Relaxed structures from a DFT study of an N vacancy near the interface of pseudomorphic Al0.25Ga0.75N on GaN(0001)

They can include metastable forms and reference structures, such as a clean host or a free molecule. Learned potentials proposed many of the starting structures, and made any amorphous part.

A periodic cell (Al20Ga140N159, charge +3), relaxed in r2SCAN:
319
Lattice="12.7344 0 0 0 11.0283 0 0 0 25.7721" pbc="T T T"
N 0 1.84 0.722
N 3.182 1.839 0.678
N 6.365 1.84 0.722
N 9.55 1.838 0.675
N 1.59 4.594 0.723
N 4.775 4.594 0.723
N 7.955 4.594 0.721
N 11.144 4.594 0.721
N 0 7.353 0.676
N 3.183 7.355 0.725
N 6.365 7.353 0.676
N 9.55 7.354 0.717
N 1.593 10.11 0.722
N 4.772 10.11 0.722
N 7.959 10.109 0.721
N 11.14 10.109 0.721
Ga 7.963 0.923 1.349
Ga 11.136 0.923 1.349
Ga 9.55 3.671 1.347
Ga 7.953 6.437 1.346
Ga 11.146 6.437 1.346
Ga -0.001 9.185 1.349
Ga 6.365 9.185 1.349
Ga 1.596 0.923 1.353
Ga 4.768 0.923 1.353
Ga -0.001 3.676 1.362
Ga 3.182 3.67 1.353
Ga 6.365 3.676 1.362
Ga 1.585 6.436 1.35
Ga 4.78 6.436 1.35
Ga 3.182 9.192 1.363
Ga 9.55 9.19 1.358
N 1.594 0.922 3.307
N 4.771 0.922 3.307
N 7.958 0.921 3.302
N 11.141 0.921 3.302
N 0 3.676 3.312
N 3.182 3.673 3.307
N 6.364 3.676 3.312
N 9.549 3.675 3.298
N 1.589 6.433 3.303
N 4.776 6.433 3.303
N 7.956 6.435 3.298
N 11.143 6.435 3.298
N 0 9.19 3.302
N 3.182 9.193 3.313
N 6.364 9.19 3.302
N 9.549 9.191 3.305
Ga 0 1.837 3.937
Ga 3.182 1.839 3.944
Ga 6.365 1.837 3.937
Ga 9.55 1.84 3.933
Ga 1.593 4.595 3.938
Ga 4.772 4.595 3.937
Ga 7.959 4.597 3.93
Ga 11.14 4.597 3.93
Ga 3.182 7.352 3.931
Ga 6.367 7.352 3.934
Ga 9.55 7.352 3.93
Ga 12.732 7.352 3.934
Ga 1.589 10.112 3.937
Ga 4.776 10.112 3.938
Ga 7.958 10.11 3.93
Ga 11.141 10.11 3.93
N 0.002 1.836 5.9
N 3.182 1.839 5.909
N 6.363 1.836 5.9
N 9.55 1.84 5.889
N 1.595 4.594 5.901
N 4.77 4.594 5.901
N 7.959 4.596 5.887
N 11.14 4.596 5.887
N 3.183 7.353 5.888
N 6.367 7.352 5.89
N 9.55 7.352 5.888
N 12.733 7.352 5.89
N 1.59 10.114 5.901
N 4.775 10.114 5.901
N 7.959 10.109 5.887
N 11.14 10.109 5.887
Ga 1.592 0.921 6.529
Ga 4.772 0.921 6.529
Ga 7.961 0.917 6.51
Ga 11.138 0.917 6.51
Ga 3.182 3.674 6.53
Ga 6.37 3.679 6.511
Ga 9.55 3.677 6.512
Ga 12.729 3.679 6.511
Ga 1.59 6.437 6.511
Ga 4.775 6.437 6.511
Ga 7.96 6.434 6.513
Ga 11.139 6.434 6.513
Ga 3.182 9.189 6.511
Ga 6.37 9.19 6.511
Ga 9.55 9.189 6.513
Ga 12.728 9.19 6.511
N 1.597 0.923 8.518
N 4.768 0.923 8.518
N 7.961 0.917 8.473
N 11.138 0.917 8.473
N 3.182 3.67 8.518
N 6.372 3.68 8.476
N 9.55 3.676 8.475
N 12.727 3.68 8.476
N 1.589 6.439 8.475
N 4.775 6.439 8.475
N 7.96 6.434 8.475
N 11.139 6.434 8.475
N 3.182 9.186 8.477
N 6.371 9.19 8.473
N 9.549 9.19 8.478
N 12.727 9.19 8.473
Ga 3.183 1.839 9.128
Ga 6.384 1.845 9.085
Ga 9.55 1.84 9.093
Ga 12.715 1.845 9.085
Ga 1.575 4.607 9.085
Ga 4.79 4.607 9.085
Ga 7.965 4.6 9.097
Ga 11.134 4.6 9.097
Ga 3.182 7.348 9.097
Ga 6.372 7.352 9.093
Ga 9.55 7.352 9.098
Ga 12.727 7.352 9.093
Ga 1.586 10.092 9.085
Ga 4.779 10.091 9.085
Ga 7.961 10.109 9.097
Ga 11.139 10.109 9.097
N 6.394 1.847 11.054
N 9.55 1.843 11.058
N 12.705 1.847 11.054
N 1.569 4.617 11.055
N 4.796 4.617 11.055
N 7.964 4.598 11.065
N 11.136 4.598 11.065
N 3.183 7.347 11.068
N 6.376 7.351 11.059
N 9.55 7.351 11.065
N 12.724 7.351 11.059
N 1.581 10.081 11.055
N 4.784 10.08 11.055
N 7.958 10.113 11.066
N 11.141 10.113 11.066
N 3.183 1.839 11.261
Ga 1.497 0.866 11.623
Ga 4.868 0.866 11.624
Ga 3.183 3.785 11.624
Ga 7.979 0.917 11.689
Ga 11.12 0.917 11.689
Ga 6.38 3.684 11.678
Ga 9.55 3.678 11.691
Ga 12.72 3.684 11.678
Ga 7.964 6.432 11.691
Ga 11.135 6.432 11.691
Ga 1.578 6.454 11.689
Ga 4.787 6.454 11.689
Ga 3.182 9.181 11.677
Ga 6.386 9.175 11.689
Ga 9.55 9.186 11.68
Ga 12.713 9.175 11.689
Al 3.183 1.839 13.495
N 1.593 0.921 13.641
N 4.773 0.92 13.641
N 0 3.676 13.641
N 3.182 3.675 13.642
N 6.364 3.676 13.64
N 3.182 9.194 13.641
N 9.549 9.19 13.638
N 7.99 0.938 13.662
N 11.11 0.938 13.662
N 9.549 3.643 13.661
N 7.929 6.449 13.66
N 11.17 6.449 13.66
N 1.559 6.454 13.664
N 4.806 6.455 13.664
N 6.368 9.155 13.663
N 12.731 9.155 13.663
Ga 6.376 1.843 14.247
Al 9.55 1.845 14.247
Ga 12.724 1.843 14.247
Ga 1.582 4.601 14.248
Ga 4.783 4.601 14.247
Al 6.375 7.35 14.247
Al 12.725 7.35 14.247
Ga 1.587 10.1 14.247
Ga 4.778 10.1 14.248
Ga 7.964 4.599 14.27
Ga 11.135 4.599 14.27
Ga 3.182 7.351 14.265
Ga 9.55 7.351 14.269
Ga 7.963 10.109 14.264
Ga 11.136 10.109 14.264
N 9.549 1.853 16.149
N 6.379 7.346 16.149
N 12.721 7.346 16.149
N 6.368 1.881 16.221
N 12.729 1.881 16.222
N 1.552 4.583 16.222
N 4.811 4.582 16.222
N 7.922 4.572 16.233
N 11.177 4.572 16.233
N 3.183 7.395 16.235
N 9.55 7.385 16.232
N 1.621 10.083 16.222
N 4.744 10.082 16.222
N 7.991 10.096 16.232
N 11.108 10.096 16.232
Ga 8.016 0.916 16.848
Ga 11.082 0.916 16.849
Ga 9.549 3.681 16.849
Ga 7.967 6.426 16.848
Ga 11.132 6.427 16.848
Ga 4.803 6.49 16.85
Ga 6.412 9.142 16.849
Ga 12.686 9.142 16.849
Al 9.549 9.181 16.84
Al 6.377 3.684 16.855
Al 12.721 3.684 16.855
Ga 1.561 6.491 16.85
Al 3.183 9.187 16.855
Ga 1.269 0.734 16.97
Ga 5.096 0.733 16.971
Ga 3.182 4.048 16.971
N 6.367 3.677 18.733
N 12.732 3.677 18.733
N 3.182 9.187 18.733
N 9.549 9.193 18.727
N 1.619 0.935 18.799
N 4.745 0.934 18.8
N 7.988 0.941 18.794
N 11.11 0.941 18.795
N 3.182 3.644 18.8
N 9.549 3.638 18.797
N 1.557 6.45 18.795
N 4.808 6.45 18.795
N 7.925 6.454 18.797
N 11.174 6.454 18.796
N 0.001 9.153 18.794
N 6.364 9.153 18.794
Al 3.182 1.838 19.408
Al 9.549 1.844 19.423
Ga 7.963 4.6 19.425
Ga 11.136 4.6 19.425
Al 12.724 7.35 19.423
Ga 3.183 7.35 19.431
Al 6.375 7.35 19.423
Ga 9.55 7.362 19.421
Ga 7.97 10.104 19.426
Ga 11.129 10.104 19.426
Ga 6.397 1.869 19.453
Ga 12.701 1.87 19.453
Ga 1.547 4.605 19.453
Ga 4.817 4.605 19.453
Ga 1.6 10.068 19.453
Ga 4.765 10.068 19.453
N 3.182 1.839 21.276
N 9.55 1.838 21.298
N 0.001 7.353 21.298
N 6.364 7.353 21.298
N 0 1.877 21.376
N 6.365 1.877 21.376
N 1.558 4.576 21.377
N 4.807 4.576 21.377
N 7.924 4.576 21.367
N 11.175 4.576 21.367
N 3.182 7.39 21.369
N 9.55 7.391 21.366
N 1.624 10.091 21.376
N 4.74 10.091 21.377
N 7.99 10.091 21.366
N 11.109 10.091 21.366
Ga 1.599 0.925 21.995
Ga 4.765 0.925 21.995
Ga 7.97 0.92 21.997
Ga 11.129 0.92 21.997
Ga 3.182 3.666 21.996
Al 6.371 3.68 21.999
Ga 9.55 3.669 21.992
Al 12.727 3.68 21.999
Ga 1.582 6.443 21.999
Ga 4.783 6.443 21.999
Ga 7.953 6.438 21.99
Ga 11.146 6.438 21.99
Al 3.182 9.187 22
Ga 6.373 9.18 21.997
Al 9.55 9.189 21.988
Ga 12.727 9.18 21.997
N 1.627 0.941 23.933
N 4.737 0.94 23.933
N 7.992 0.94 23.936
N 11.107 0.94 23.936
N 3.182 3.634 23.933
N 9.549 3.637 23.934
N -0.001 3.677 23.875
N 6.365 3.677 23.876
N 1.557 6.453 23.937
N 4.808 6.454 23.937
N 7.922 6.454 23.933
N 11.177 6.454 23.933
N -0.001 9.151 23.936
N 3.182 9.19 23.876
N 6.365 9.151 23.936
N 9.549 9.192 23.869
Ga 9.55 7.358 24.546
Ga -0.001 1.843 24.552
Al 3.182 1.838 24.561
Ga 6.366 1.843 24.552
Al 9.55 1.84 24.557
Ga 1.586 4.593 24.552
Ga 4.779 4.593 24.552
Ga 7.955 4.594 24.55
Ga 11.144 4.595 24.55
Ga 3.182 7.357 24.555
Al 6.367 7.352 24.558
Al 12.732 7.352 24.558
Ga 1.594 10.108 24.552
Ga 4.77 10.107 24.552
Ga 7.963 10.107 24.55
Ga 11.136 10.107 24.55

A periodic cell (Al20Ga140N159, net moment 1 μB), relaxed in r2SCAN:
319
Lattice="12.7344 0 0 0 11.0283 0 0 0 25.7721" pbc="T T T"
N 0 1.841 0.712
N 3.183 1.839 0.667
N 6.367 1.841 0.713
N 9.551 1.839 0.667
N 1.59 4.595 0.711
N 4.777 4.595 0.713
N 7.957 4.595 0.714
N 11.144 4.595 0.712
N 0 7.353 0.666
N 3.183 7.356 0.712
N 6.367 7.353 0.668
N 9.55 7.355 0.713
N 1.593 10.109 0.712
N 4.773 10.109 0.712
N 7.96 10.109 0.713
N 11.141 10.109 0.711
Ga 1.596 0.923 1.337
Ga 4.769 0.923 1.337
Ga 7.963 0.923 1.337
Ga 11.137 0.923 1.337
Ga 0 3.677 1.348
Ga 3.183 3.671 1.337
Ga 6.366 3.677 1.349
Ga 9.55 3.671 1.337
Ga 1.586 6.437 1.336
Ga 4.779 6.437 1.337
Ga 7.953 6.437 1.338
Ga 11.147 6.437 1.336
Ga -0.001 9.185 1.336
Ga 3.183 9.191 1.349
Ga 6.366 9.185 1.337
Ga 9.55 9.191 1.348
N 1.591 0.919 3.294
N 4.771 0.92 3.294
N 7.957 0.92 3.294
N 11.138 0.919 3.293
N 3.181 3.673 3.294
N 6.364 3.676 3.302
N 9.548 3.674 3.294
N 12.732 3.675 3.301
N 1.587 6.433 3.293
N 4.774 6.434 3.294
N 7.954 6.434 3.295
N 11.142 6.434 3.293
N 3.181 9.189 3.301
N 6.364 9.188 3.294
N 9.547 9.19 3.3
N 12.732 9.187 3.293
Ga 3.181 1.837 3.934
Ga 6.364 1.837 3.931
Ga 9.547 1.837 3.934
Ga 12.731 1.836 3.93
Ga 1.59 4.595 3.93
Ga 4.772 4.595 3.932
Ga 7.957 4.595 3.931
Ga 11.139 4.595 3.93
Ga 3.181 7.35 3.931
Ga 6.364 7.352 3.935
Ga 9.548 7.35 3.93
Ga 12.732 7.351 3.933
Ga 1.588 10.109 3.93
Ga 4.773 10.109 3.931
Ga 7.955 10.109 3.931
Ga 11.14 10.109 3.929
N 3.179 1.836 5.889
N 6.362 1.836 5.888
N 9.544 1.836 5.888
N 12.729 1.836 5.887
N 1.588 4.593 5.886
N 4.771 4.593 5.888
N 7.954 4.593 5.888
N 11.137 4.593 5.886
N 3.179 7.349 5.888
N 9.546 7.35 5.886
N 12.73 7.349 5.888
N 6.362 7.35 5.89
N 1.587 10.107 5.887
N 4.771 10.108 5.887
N 7.953 10.108 5.887
N 11.137 10.107 5.885
Ga 1.586 0.916 6.523
Ga 4.77 0.917 6.524
Ga 7.952 0.917 6.525
Ga 11.136 0.916 6.521
Ga 3.179 3.674 6.524
Ga 6.362 3.674 6.526
Ga 9.546 3.675 6.523
Ga 12.73 3.675 6.522
Ga 1.588 6.43 6.524
Ga 4.77 6.43 6.526
Ga 7.954 6.431 6.524
Ga 11.137 6.431 6.523
Ga 3.18 9.187 6.523
Ga 6.362 9.189 6.525
Ga 9.545 9.188 6.523
Ga 12.728 9.187 6.521
N 1.583 0.914 8.479
N 4.767 0.916 8.48
N 7.949 0.916 8.48
N 11.133 0.914 8.475
N 3.177 3.672 8.481
N 6.359 3.673 8.486
N 9.544 3.674 8.478
N 12.729 3.675 8.48
N 1.587 6.428 8.48
N 4.769 6.428 8.483
N 7.952 6.431 8.479
N 11.135 6.429 8.478
N 3.179 9.185 8.48
N 6.359 9.188 8.481
N 9.542 9.187 8.48
N 12.726 9.184 8.475
Ga 3.176 1.834 9.113
Ga 6.358 1.833 9.12
Ga 9.542 1.835 9.112
Ga 12.723 1.835 9.108
Ga 1.588 4.591 9.12
Ga 4.766 4.591 9.122
Ga 7.954 4.594 9.117
Ga 11.135 4.592 9.116
Ga 3.177 7.346 9.118
Ga 6.361 7.35 9.117
Ga 9.544 7.348 9.116
Ga 12.728 7.346 9.114
Ga 1.583 10.101 9.109
Ga 4.769 10.108 9.119
Ga 7.95 10.106 9.117
Ga 11.136 10.105 9.113
N 3.17 1.83 11.07
N 6.352 1.831 11.08
N 9.538 1.835 11.065
N 12.717 1.834 11.062
N 1.593 4.587 11.08
N 4.761 4.589 11.082
N 7.955 4.595 11.073
N 11.134 4.591 11.072
N 3.176 7.344 11.075
N 9.544 7.345 11.072
N 12.729 7.341 11.067
N 6.359 7.352 11.07
N 1.579 10.095 11.063
N 4.768 10.113 11.079
N 7.947 10.107 11.073
N 11.136 10.104 11.068
Ga 1.569 0.905 11.682
Ga 4.758 0.919 11.719
Ga 7.95 0.916 11.712
Ga 11.127 0.913 11.706
Ga 3.176 3.661 11.722
Ga 6.362 3.675 11.703
Ga 9.544 3.671 11.712
Ga 12.727 3.672 11.701
Ga 1.586 6.426 11.717
Ga 4.77 6.431 11.715
Ga 7.95 6.433 11.714
Ga 11.136 6.428 11.712
Ga 3.176 9.185 11.701
Ga 6.356 9.189 11.717
Ga 9.541 9.186 11.7
Ga 12.723 9.177 11.707
N 1.579 0.909 13.637
N 0 3.671 13.647
N 6.367 3.678 13.646
N 3.178 9.187 13.647
N 9.539 9.187 13.646
N 4.715 0.948 13.703
N 7.976 0.937 13.669
N 11.094 0.927 13.663
N 3.181 3.607 13.707
N 9.547 3.638 13.671
N 1.563 6.434 13.68
N 4.802 6.448 13.671
N 11.167 6.443 13.671
N 7.92 6.455 13.673
N 12.719 9.135 13.665
N 6.35 9.164 13.678
Al 3.116 1.796 14.251
Ga 6.363 1.847 14.295
Al 9.541 1.835 14.276
Ga 12.708 1.833 14.281
Ga 1.594 4.578 14.309
Ga 4.782 4.595 14.296
Ga 7.959 4.599 14.291
Ga 11.142 4.589 14.29
Ga 3.182 7.35 14.293
Al 12.732 7.335 14.278
Al 6.36 7.36 14.28
Ga 9.547 7.351 14.289
Ga 1.574 10.084 14.282
Ga 4.759 10.117 14.309
Ga 7.951 10.111 14.291
Ga 11.133 10.1 14.286
N 9.556 1.84 16.168
N 6.405 1.899 16.239
N 12.712 1.869 16.23
N 4.855 4.622 16.24
N 7.95 4.596 16.245
N 11.196 4.572 16.244
N 0.014 7.32 16.171
N 3.193 7.4 16.247
N 6.368 7.393 16.173
N 9.559 7.39 16.244
N 1.6 10.053 16.23
N 7.99 10.1 16.245
N 11.109 10.08 16.241
N 1.629 4.516 16.262
N 4.716 10.18 16.261
Ga 1.636 0.93 16.739
Ga 11.136 0.912 16.849
Al 0.025 3.662 16.845
Al 6.393 3.696 16.846
Ga 9.567 3.671 16.848
Ga 7.953 6.456 16.85
Al 3.178 9.21 16.845
Al 9.547 9.19 16.845
Ga 12.726 9.16 16.849
Ga 7.975 0.928 16.853
Ga 4.731 1.077 16.864
Ga 3.308 3.585 16.87
Ga 1.614 6.41 16.851
Ga 11.154 6.428 16.851
Ga 4.793 6.464 16.855
Ga 6.351 9.231 16.853
N 1.646 0.949 18.747
N 0.009 3.679 18.734
N 6.378 3.686 18.738
N 3.187 9.195 18.734
N 9.551 9.194 18.736
N 4.75 0.949 18.824
N 7.999 0.945 18.808
N 11.116 0.938 18.803
N 3.197 3.648 18.829
N 9.559 3.642 18.805
N 1.566 6.453 18.804
N 4.815 6.463 18.81
N 7.929 6.461 18.806
N 11.18 6.454 18.806
N 0.001 9.152 18.804
N 6.368 9.165 18.806
Ga 0.017 1.842 19.387
Al 3.187 1.844 19.41
Al 9.559 1.842 19.41
Ga 6.378 1.856 19.415
Ga 1.594 4.595 19.408
Ga 4.796 4.604 19.418
Ga 7.964 4.6 19.411
Ga 11.157 4.592 19.41
Al 0.006 7.353 19.407
Ga 3.187 7.365 19.411
Al 6.372 7.364 19.41
Ga 9.556 7.363 19.411
Ga 1.601 10.12 19.387
Ga 4.77 10.115 19.407
Ga 7.968 10.113 19.413
Ga 11.14 10.107 19.41
N 3.183 1.84 21.299
N 9.556 1.842 21.298
N 0.005 7.354 21.296
N 6.372 7.359 21.299
N 0.008 1.876 21.353
N 6.373 1.882 21.372
N 1.562 4.58 21.368
N 4.815 4.583 21.374
N 7.932 4.581 21.369
N 11.181 4.578 21.367
N 3.186 7.395 21.368
N 9.555 7.394 21.369
N 1.627 10.098 21.352
N 4.745 10.095 21.368
N 7.995 10.095 21.37
N 11.112 10.092 21.367
Ga 1.6 0.925 21.971
Ga 4.771 0.927 21.97
Ga 7.97 0.927 21.974
Ga 11.143 0.926 21.966
Al 0.005 3.676 21.968
Ga 3.187 3.672 21.97
Al 6.373 3.682 21.977
Ga 9.556 3.672 21.973
Ga 1.589 6.439 21.972
Ga 4.785 6.444 21.974
Ga 7.956 6.442 21.973
Ga 11.154 6.439 21.971
Ga 0.005 9.187 21.965
Al 3.184 9.197 21.968
Ga 6.369 9.189 21.973
Al 9.554 9.193 21.974
N 1.628 0.941 23.928
N 4.742 0.942 23.928
N 7.996 0.942 23.93
N 11.111 0.942 23.925
N 3.186 3.638 23.928
N 9.553 3.638 23.929
N 0.002 3.676 23.862
N 6.37 3.679 23.869
N 1.559 6.455 23.929
N 4.812 6.457 23.93
N 7.926 6.456 23.93
N 11.179 6.455 23.928
N 0.002 9.152 23.924
N 3.183 9.194 23.862
N 6.368 9.153 23.93
N 9.552 9.193 23.866
Ga 0.002 1.844 24.531
Al 3.185 1.84 24.539
Ga 6.369 1.845 24.532
Al 9.553 1.84 24.539
Ga 1.589 4.594 24.529
Ga 4.78 4.596 24.531
Ga 7.958 4.596 24.533
Ga 11.149 4.594 24.53
Al 0.002 7.355 24.538
Ga 3.184 7.36 24.53
Al 6.369 7.355 24.541
Ga 9.553 7.359 24.532
Ga 1.596 10.109 24.531
Ga 4.771 10.11 24.53
Ga 7.964 10.11 24.532
Ga 11.141 10.11 24.529

A periodic cell (Al20Ga140N159, charge +2, net moment 1 μB), relaxed in r2SCAN:
319
Lattice="12.7344 0 0 0 11.0283 0 0 0 25.7721" pbc="T T T"
N 0 1.841 0.717
N 3.183 1.839 0.673
N 6.366 1.841 0.717
N 9.55 1.839 0.671
N 1.59 4.595 0.717
N 4.776 4.595 0.717
N 7.957 4.595 0.716
N 11.144 4.595 0.716
N 0 7.353 0.671
N 3.183 7.355 0.718
N 6.366 7.353 0.671
N 9.55 7.355 0.715
N 1.593 10.11 0.717
N 4.773 10.11 0.717
N 7.96 10.109 0.716
N 11.141 10.109 0.716
Ga 1.596 0.923 1.346
Ga 4.769 0.923 1.346
Ga 7.963 0.923 1.344
Ga 11.137 0.923 1.344
Ga 3.183 3.671 1.346
Ga 9.55 3.671 1.343
Ga 1.585 6.437 1.345
Ga 4.78 6.437 1.345
Ga 7.953 6.437 1.343
Ga 11.147 6.437 1.343
Ga -0.001 9.185 1.344
Ga 6.367 9.185 1.344
Ga -0.001 3.677 1.356
Ga 6.367 3.677 1.356
Ga 3.183 9.192 1.357
Ga 9.55 9.191 1.354
N 1.593 0.921 3.3
N 4.772 0.921 3.3
N 7.96 0.921 3.298
N 11.14 0.921 3.298
N 0 3.677 3.306
N 3.183 3.674 3.3
N 6.366 3.677 3.306
N 9.55 3.675 3.296
N 1.589 6.434 3.298
N 4.776 6.434 3.298
N 7.956 6.435 3.296
N 11.143 6.435 3.296
N 0 9.189 3.298
N 3.183 9.192 3.307
N 6.366 9.189 3.298
N 9.55 9.191 3.303
Ga -0.001 1.838 3.933
Ga 3.183 1.839 3.938
Ga 6.366 1.838 3.933
Ga 9.55 1.839 3.933
Ga 1.592 4.596 3.933
Ga 4.774 4.596 3.933
Ga 7.96 4.597 3.93
Ga 11.141 4.597 3.93
Ga -0.001 7.353 3.934
Ga 3.183 7.352 3.931
Ga 6.367 7.353 3.934
Ga 9.55 7.352 3.93
Ga 1.59 10.111 3.933
Ga 4.776 10.111 3.933
Ga 7.958 10.111 3.93
Ga 11.142 10.111 3.93
N 0 1.838 5.893
N 3.183 1.839 5.897
N 6.366 1.838 5.893
N 9.55 1.839 5.889
N 1.593 4.596 5.893
N 4.773 4.596 5.893
N 7.959 4.596 5.888
N 11.141 4.596 5.888
N -0.001 7.353 5.89
N 3.183 7.353 5.888
N 6.367 7.353 5.89
N 9.55 7.353 5.888
N 1.591 10.112 5.893
N 4.776 10.112 5.893
N 7.959 10.11 5.888
N 11.142 10.11 5.888
Ga 1.591 0.92 6.522
Ga 4.775 0.92 6.522
Ga 7.96 0.919 6.515
Ga 11.14 0.919 6.515
Ga 3.183 3.677 6.522
Ga 6.368 3.678 6.515
Ga 9.55 3.678 6.516
Ga 12.732 3.678 6.515
Ga 1.591 6.436 6.516
Ga 4.775 6.436 6.516
Ga 7.96 6.434 6.516
Ga 11.141 6.434 6.516
Ga 3.183 9.19 6.515
Ga 6.369 9.191 6.516
Ga 9.55 9.19 6.516
Ga 12.731 9.191 6.516
N 1.592 0.921 8.492
N 4.773 0.921 8.492
N 7.96 0.918 8.476
N 11.14 0.918 8.476
N 3.183 3.676 8.492
N 6.369 3.678 8.479
N 9.55 3.677 8.477
N 12.731 3.678 8.479
N 1.59 6.436 8.477
N 4.775 6.436 8.477
N 7.959 6.434 8.477
N 11.141 6.434 8.477
N 3.183 9.189 8.48
N 6.369 9.191 8.477
N 9.55 9.191 8.479
N 12.731 9.191 8.477
Ga 3.183 1.839 9.108
Ga 6.375 1.841 9.095
Ga 9.55 1.84 9.1
Ga 12.725 1.841 9.095
Ga 1.585 4.602 9.095
Ga 4.781 4.602 9.095
Ga 7.963 4.599 9.103
Ga 11.138 4.599 9.103
Ga 3.183 7.35 9.102
Ga 6.37 7.353 9.1
Ga 9.55 7.352 9.104
Ga 12.73 7.353 9.1
Ga 1.588 10.102 9.095
Ga 4.778 10.102 9.095
Ga 7.959 10.11 9.103
Ga 11.141 10.11 9.103
N 3.183 1.839 11.117
N 6.378 1.841 11.065
N 9.55 1.841 11.062
N 12.723 1.841 11.065
N 1.584 4.605 11.065
N 4.782 4.605 11.065
N 7.962 4.598 11.068
N 11.138 4.598 11.068
N 3.183 7.349 11.069
N 6.37 7.352 11.063
N 9.55 7.351 11.068
N 12.73 7.352 11.063
N 1.586 10.1 11.065
N 4.78 10.1 11.065
N 7.957 10.112 11.069
N 11.143 10.112 11.069
Ga 1.557 0.901 11.649
Ga 4.809 0.9 11.648
Ga 3.183 3.716 11.648
Ga 7.969 0.918 11.694
Ga 11.131 0.918 11.694
Ga 6.374 3.681 11.682
Ga 9.55 3.676 11.696
Ga 12.726 3.681 11.682
Ga 1.585 6.444 11.694
Ga 4.781 6.444 11.694
Ga 7.961 6.434 11.697
Ga 11.14 6.434 11.697
Ga 3.183 9.186 11.682
Ga 6.376 9.183 11.694
Ga 9.55 9.188 11.686
Ga 12.724 9.183 11.694
N -0.001 3.677 13.641
N 6.366 3.677 13.641
N 3.183 9.192 13.642
N 9.55 9.191 13.641
N 1.605 0.928 13.662
N 4.761 0.928 13.662
N 7.989 0.938 13.665
N 11.111 0.937 13.665
N 9.55 3.642 13.664
N 3.183 3.661 13.662
N 1.561 6.453 13.666
N 4.805 6.453 13.666
N 7.928 6.451 13.664
N 11.172 6.451 13.664
N 6.367 9.156 13.665
N 12.733 9.156 13.665
Al 3.183 1.839 13.874
Ga 6.382 1.847 14.263
Al 9.55 1.842 14.258
Ga 12.718 1.847 14.263
Ga 1.577 4.605 14.264
Ga 4.789 4.605 14.264
Ga 7.964 4.6 14.275
Ga 11.136 4.6 14.275
Ga 3.183 7.35 14.273
Al 6.372 7.352 14.258
Ga 9.55 7.353 14.275
Al 12.729 7.352 14.258
Ga 1.588 10.094 14.264
Ga 4.777 10.094 14.264
Ga 7.963 10.108 14.273
Ga 11.138 10.108 14.273
N 9.55 1.845 16.157
N 0.005 1.879 16.229
N 6.361 1.879 16.229
N 1.561 4.572 16.229
N 4.805 4.573 16.229
N 7.923 4.575 16.235
N 11.177 4.575 16.235
N 3.183 7.393 16.236
N 6.367 7.351 16.157
N 9.55 7.387 16.235
N 12.733 7.35 16.157
N 1.627 10.095 16.229
N 4.739 10.095 16.229
N 7.989 10.094 16.235
N 11.111 10.093 16.235
Ga 9.55 3.677 16.848
Ga 7.959 6.434 16.847
Ga 11.141 6.434 16.847
Al 9.55 9.185 16.841
Ga 1.446 0.837 16.913
Ga 4.92 0.837 16.913
Ga 7.99 0.916 16.85
Ga 11.11 0.915 16.851
Al 6.374 3.682 16.85
Al 12.726 3.682 16.85
Ga 3.183 3.843 16.913
Ga 1.578 6.464 16.852
Ga 4.788 6.464 16.852
Al 3.183 9.188 16.851
Ga 6.391 9.166 16.851
Ga 12.709 9.166 16.851
N -0.001 3.677 18.732
N 6.367 3.677 18.732
N 3.183 9.189 18.732
N 9.55 9.193 18.729
N 1.623 0.938 18.804
N 4.743 0.938 18.804
N 7.99 0.941 18.797
N 11.111 0.94 18.797
N 3.183 3.64 18.805
N 9.55 3.639 18.798
N 1.558 6.451 18.798
N 4.808 6.451 18.798
N 7.925 6.454 18.798
N 11.175 6.454 18.798
N 0.001 9.154 18.797
N 6.364 9.154 18.797
Al 3.183 1.839 19.414
Al 9.55 1.843 19.416
Ga 6.386 1.86 19.434
Ga 12.714 1.86 19.434
Ga 1.563 4.601 19.435
Ga 4.803 4.601 19.435
Ga 7.96 4.598 19.419
Ga 11.141 4.598 19.419
Ga 3.183 7.354 19.423
Al 6.372 7.352 19.417
Ga 9.55 7.362 19.416
Al 12.729 7.352 19.416
Ga 1.598 10.083 19.435
Ga 4.768 10.083 19.435
Ga 7.968 10.105 19.42
Ga 11.132 10.105 19.42
N 3.183 1.839 21.288
N 9.55 1.839 21.296
N 0.001 7.353 21.296
N 6.365 7.353 21.296
N 0 1.877 21.37
N 6.366 1.877 21.37
N 1.559 4.577 21.37
N 4.807 4.577 21.37
N 7.925 4.577 21.365
N 11.175 4.577 21.365
N 3.183 7.391 21.367
N 9.55 7.391 21.364
N 1.625 10.092 21.37
N 4.741 10.092 21.37
N 7.991 10.092 21.365
N 11.11 10.091 21.365
Ga 1.599 0.925 21.988
Ga 4.767 0.925 21.988
Ga 7.968 0.922 21.986
Ga 11.132 0.922 21.986
Ga 3.183 3.668 21.988
Al 6.37 3.679 21.988
Ga 9.55 3.669 21.983
Al 12.73 3.679 21.988
Ga 1.583 6.441 21.988
Ga 4.783 6.441 21.988
Ga 7.953 6.438 21.983
Ga 11.148 6.439 21.983
Al 3.183 9.189 21.989
Ga 6.37 9.182 21.987
Al 9.55 9.19 21.981
Ga 12.73 9.182 21.987
N 1.627 0.941 23.931
N 4.739 0.94 23.93
N 7.993 0.94 23.931
N 11.107 0.94 23.931
N 3.183 3.636 23.931
N 9.55 3.637 23.93
N -0.001 3.677 23.87
N 6.366 3.677 23.87
N 1.557 6.454 23.932
N 4.809 6.454 23.932
N 7.923 6.454 23.93
N 11.177 6.454 23.93
N 0 9.151 23.931
N 3.183 9.191 23.87
N 6.366 9.151 23.931
N 9.55 9.192 23.866
Ga -0.001 1.844 24.544
Ga 6.367 1.844 24.544
Ga 1.587 4.594 24.544
Ga 4.779 4.594 24.544
Ga 7.955 4.595 24.542
Ga 11.145 4.595 24.542
Ga 3.183 7.357 24.545
Ga 9.55 7.358 24.54
Ga 1.595 10.108 24.544
Ga 4.771 10.108 24.544
Ga 7.963 10.108 24.543
Ga 11.137 10.107 24.543
Al 3.183 1.839 24.553
Al 9.55 1.84 24.55
Al -0.001 7.353 24.55
Al 6.367 7.353 24.55
